Relaxed point defects in Nb2Mo3O14 (Pmn21)

Each is one defect in a periodic cell, named by the atoms that it adds and removes. Nearby atoms may have rearranged, and its site needn't be the most stable one. Unless it was free, the lattice is the bulk crystal's, which may come from another functional.

One O vacancy (Mo30Nb20O139), relaxed in r2SCAN:
189
Lattice="0 3.9731 -7.764 0 -3.9731 -11.6461 -34.8661 0 0" pbc="T T T"
O -33.204 0.076 -19.029
O -1.662 0.076 -19.029
Nb -24.834 -0.267 -17.418
Nb -10.032 -0.267 -17.418
O -19.273 -0.054 -17.363
O -15.593 -0.054 -17.363
O -26.995 0.022 -17.418
O -22.951 -0.05 -17.37
O -11.915 -0.05 -17.37
O -7.871 0.022 -17.418
O -31.122 0.117 -17.345
O -3.745 0.117 -17.345
Mo -21.109 -0.378 -17.06
Mo -17.433 -0.376 -17.073
Mo -13.757 -0.378 -17.06
O -33.122 0.041 -15.682
O -1.744 0.041 -15.682
O 0 -1.877 -15.558
O -27.455 -1.927 -15.487
O -7.411 -1.927 -15.487
O -25.321 -0.031 -15.477
O -9.545 -0.031 -15.477
Nb -27.458 0.259 -15.477
Nb -7.408 0.259 -15.477
O -17.433 -0.162 -15.351
O -29.377 0.073 -15.412
O -5.489 0.073 -15.412
O -31.245 -1.886 -15.294
O -3.622 -1.886 -15.294
O -21.119 -0.161 -15.341
O -13.747 -0.161 -15.341
Mo -31.21 0.365 -15.212
Mo -3.656 0.365 -15.212
Mo 0 0.388 -15.182
O -24.85 -2.042 -13.54
O -10.016 -2.042 -13.54
Nb -24.833 -0.265 -13.533
Nb -10.033 -0.265 -13.533
O -19.272 -0.052 -13.481
O -15.594 -0.052 -13.481
O -26.982 0.024 -13.54
O -22.948 -0.047 -13.49
O -11.918 -0.047 -13.49
O -7.884 0.024 -13.54
O -31.311 0.157 -13.496
O -3.555 0.157 -13.496
O 0 0.23 -13.462
O -24.861 1.929 -13.544
O -10.006 1.929 -13.544
O -21.101 -2.088 -13.334
O -17.433 -2.088 -13.348
O -13.765 -2.088 -13.334
O -21.103 1.883 -13.337
O -17.433 1.884 -13.349
O -13.764 1.883 -13.337
Mo -21.109 -0.376 -13.177
Mo -17.433 -0.375 -13.189
Mo -13.758 -0.376 -13.177
Mo 0 -3.523 -11.909
O 0 -1.801 -11.747
O -29.357 -0.01 -11.656
O -5.509 -0.01 -11.656
O -29.366 -3.87 -11.614
O -5.501 -3.87 -11.614
Nb -27.449 -3.713 -11.601
Nb -7.417 -3.713 -11.601
O -27.42 -1.938 -11.591
O -7.446 -1.938 -11.591
O -25.32 -0.027 -11.596
O -9.546 -0.027 -11.596
Nb -27.475 0.259 -11.603
Nb -7.391 0.259 -11.603
O -27.473 2.037 -11.601
O -7.393 2.037 -11.601
O -21.12 -0.157 -11.458
O -17.433 -0.16 -11.468
O -13.746 -0.157 -11.458
O -33.003 0.075 -11.508
O -1.863 0.075 -11.508
O -31.16 2.092 -11.463
O -3.706 2.092 -11.463
O 0 2.089 -11.484
O -31.264 -1.91 -11.439
O -3.602 -1.91 -11.439
Mo 0 0.378 -11.386
Mo -31.187 -3.621 -11.306
Mo -3.679 -3.621 -11.306
Mo -31.176 0.383 -11.28
Mo -3.69 0.383 -11.28
O -24.866 -2.044 -9.66
O -10 -2.044 -9.66
Nb -24.844 -0.266 -9.653
Nb -10.022 -0.266 -9.653
O -26.999 0.033 -9.66
O -7.867 0.033 -9.66
O -24.852 1.929 -9.659
O -10.014 1.929 -9.659
O -22.955 -0.056 -9.609
O -19.274 -0.057 -9.596
O -15.592 -0.057 -9.596
O -11.911 -0.056 -9.609
O 0 0.075 -9.612
O -31.114 0.194 -9.552
O -3.752 0.194 -9.552
O -21.104 -2.091 -9.454
O -17.433 -2.09 -9.467
O -13.762 -2.091 -9.454
O -21.103 1.882 -9.454
O -17.433 1.883 -9.468
O -13.763 1.882 -9.454
Mo -21.114 -0.379 -9.297
Mo -17.433 -0.377 -9.308
Mo -13.752 -0.379 -9.297
O 0 2.073 -7.778
O -27.429 -1.943 -7.723
O -7.437 -1.943 -7.723
O 0 -1.888 -7.7
O -29.324 0.007 -7.656
O -25.317 -0.03 -7.712
O -9.549 -0.03 -7.712
O -5.542 0.007 -7.656
Nb -27.477 0.27 -7.711
Nb -7.389 0.27 -7.711
Mo 0 0.376 -7.723
O -27.471 2.054 -7.715
O -7.395 2.054 -7.715
O -25.312 3.94 -7.71
O -9.554 3.94 -7.71
O -31.24 -1.898 -7.594
O -3.626 -1.898 -7.594
O -21.125 -0.159 -7.577
O -17.433 -0.161 -7.587
O -13.741 -0.159 -7.577
O -32.973 0.063 -7.642
O -1.893 0.063 -7.642
O -31.215 2.116 -7.574
O -3.651 2.116 -7.574
O -21.119 3.813 -7.576
O -17.433 3.812 -7.588
O -13.747 3.813 -7.576
Mo -31.192 0.399 -7.39
Mo -3.675 0.399 -7.39
Nb -24.842 -0.267 -5.772
Nb -10.024 -0.267 -5.772
O -26.996 0.027 -5.761
O -7.87 0.027 -5.761
O 0 0.132 -5.82
O -24.858 1.93 -5.776
O -10.008 1.93 -5.776
O -22.953 -0.053 -5.722
O -19.273 -0.054 -5.717
O -15.593 -0.054 -5.717
O -11.913 -0.053 -5.722
O -31.11 0.208 -5.64
O -3.756 0.208 -5.64
O -21.105 1.883 -5.573
O -17.433 1.884 -5.586
O -13.762 1.883 -5.573
Mo -21.112 -0.377 -5.415
Mo -17.433 -0.376 -5.427
Mo -13.754 -0.377 -5.415
Mo 0 0.386 -4.043
O -33.02 0.035 -3.862
O -1.846 0.035 -3.862
O -25.313 -0.035 -3.828
O -9.553 -0.035 -3.828
Nb -27.477 0.266 -3.823
Nb -7.389 0.266 -3.823
O -21.118 -0.16 -3.695
O -17.433 -0.16 -3.706
O -13.748 -0.16 -3.695
O -29.346 0.067 -3.659
O -5.52 0.067 -3.659
Mo -31.222 0.373 -3.513
Mo -3.645 0.373 -3.513
O 0 0.167 -1.975
Nb -24.83 -0.267 -1.897
Nb -10.036 -0.267 -1.897
O -26.968 0.029 -1.884
O -7.898 0.029 -1.884
O -19.272 -0.053 -1.835
O -15.594 -0.053 -1.835
O -22.944 -0.048 -1.846
O -11.922 -0.048 -1.846
O -31.345 0.141 -1.751
O -3.521 0.141 -1.751
Mo -21.108 -0.379 -1.532
Mo -17.433 -0.377 -1.545
Mo -13.758 -0.379 -1.532
